Relaxed structures: In0.3125Ga0.6875As0.75Sb0.25/In0.125Al0.5Ga0.375As0.25Sb0.75 on InP(001)

Each layer is strained to the substrate's lattice, and an alloy is one quasirandom cell.

Bulk In0.125Al0.5Ga0.375As0.25Sb0.75, strained in its (001) plane (8 Al, 4 As, 6 Ga, 2 In and 12 Sb atoms), relaxed in r2SCAN+rVV10:
32
Lattice="8.3226 0 0 0 8.3226 0 0 0 12.48" pbc="T T T"
In 4.161 4.033 0.676
Ga 0.006 4.145 0.792
Ga 4.159 0.067 0.88
Al 8.318 0.031 0.991
As 2.102 0.029 2.333
As 6.216 0.027 2.327
Sb 2.031 4.155 2.392
Sb 6.299 4.156 2.41
Al 6.244 1.95 3.839
Ga 2.08 1.985 3.841
Ga 2.09 6.357 3.814
Ga 6.234 6.378 3.839
Sb 0.004 2.02 5.412
Sb 4.159 2.036 5.417
Sb 0.018 6.314 5.433
Sb 4.146 6.304 5.429
Ga 4.174 4.161 6.936
Al 8.3 4.139 6.954
Al 0.108 0.037 7.097
Al 4.074 0.021 7.093
As 2.091 0.126 8.522
Sb 2.096 4.055 8.516
Sb 6.255 0.021 8.577
Sb 6.217 4.128 8.601
In 2.048 6.345 10.053
Al 6.268 6.264 10.145
Al 2.164 1.962 10.156
Al 6.147 2.037 10.251
As 4.133 1.899 11.658
Sb 0.018 2.033 11.742
Sb 4.214 6.361 11.726
Sb 8.265 6.296 11.832

A superlattice of the two layers (10 Al, 24 As, 26 Ga, 12 In and 24 Sb atoms), relaxed in r2SCAN:
96
Lattice="8.3226 0 0 0 8.3226 0 0 0 36.4743" pbc="T T T"
Ga 0.076 4.204 0.608
Ga 4.08 4.159 0.6
Ga 4.167 8.321 0.685
In 8.279 8.272 0.826
As 2.09 4.145 2.047
As 2.215 0.006 2.118
Sb 6.224 4.241 2.137
As 6.069 8.247 2.221
In 2.206 6.238 3.631
In 2.128 2.065 3.7
Ga 6.081 6.338 3.719
In 6.198 1.996 3.789
Sb 8.24 6.383 5.167
As 0.024 1.902 5.26
As 4.217 6.283 5.31
As 4.141 2.062 5.385
In 8.31 4.077 6.645
Ga 4.178 4.187 6.621
Ga 4.161 0.003 6.798
Ga 0.003 0.049 6.867
As 2.097 0.012 8.224
As 6.229 0.021 8.243
Sb 2.186 4.173 8.263
Sb 6.139 4.159 8.287
Ga 2.13 1.987 9.709
Ga 6.197 1.996 9.727
Ga 6.21 6.343 9.711
Ga 2.116 6.357 9.691
As 0.003 2.131 11.013
As 0.015 6.204 10.997
As 4.163 2.017 11.139
As 4.149 6.31 11.125
Ga 0.062 4.178 12.411
Ga 4.101 4.158 12.424
In 8.302 8.316 12.528
Ga 4.169 0.006 12.571
As 2.086 4.137 13.838
As 2.161 0.032 13.935
Sb 6.235 4.235 13.961
As 6.153 8.269 14.014
In 2.156 6.237 15.411
In 2.081 2.087 15.522
Ga 6.159 6.359 15.507
In 6.253 1.994 15.613
As 4.228 6.383 16.996
As 4.145 1.969 17.124
Sb 8.258 6.286 17.061
As 0.028 2.037 17.181
In 4.211 4.212 18.429
Ga 8.295 4.098 18.492
Ga 4.152 8.306 18.575
Al 0.021 0.071 18.665
As 2.104 8.316 20.03
As 6.232 8.317 19.997
Sb 2.022 4.181 20.069
Sb 6.322 4.174 20.165
Al 6.231 1.921 21.508
Ga 2.107 1.988 21.493
Ga 2.063 6.349 21.528
Ga 6.275 6.398 21.563
Sb 0.014 2.011 23.056
Sb 4.162 2.029 23.098
Sb 4.15 6.301 23.101
Sb 0.027 6.31 23.168
Al 8.302 4.11 24.632
Ga 4.182 4.16 24.607
Al 4.075 0.013 24.765
Al 0.114 0.057 24.774
Sb 6.259 0.018 26.243
As 2.094 0.124 26.187
Sb 2.102 4.044 26.183
Sb 6.219 4.122 26.272
In 2.041 6.343 27.711
Al 2.166 1.95 27.814
Al 6.271 6.26 27.81
Al 6.147 2.031 27.91
As 4.133 1.876 29.3
Sb 0.019 2.025 29.392
Sb 4.21 6.366 29.381
Sb 8.265 6.289 29.496
In 4.13 4.013 30.768
Ga 0.02 4.131 30.924
Ga 4.167 0.07 31.023
Al 8.306 0.03 31.125
As 2.096 0.041 32.449
As 6.217 0.03 32.485
Sb 2.041 4.134 32.531
Sb 6.274 4.128 32.478
Ga 6.207 6.322 33.919
Ga 2.111 6.371 33.903
Ga 2.07 1.963 33.999
Al 6.247 1.982 33.977
Sb 0.011 6.246 35.445
Sb 4.145 6.281 35.532
Sb 4.161 2.041 35.556
Sb 8.315 2.079 35.57
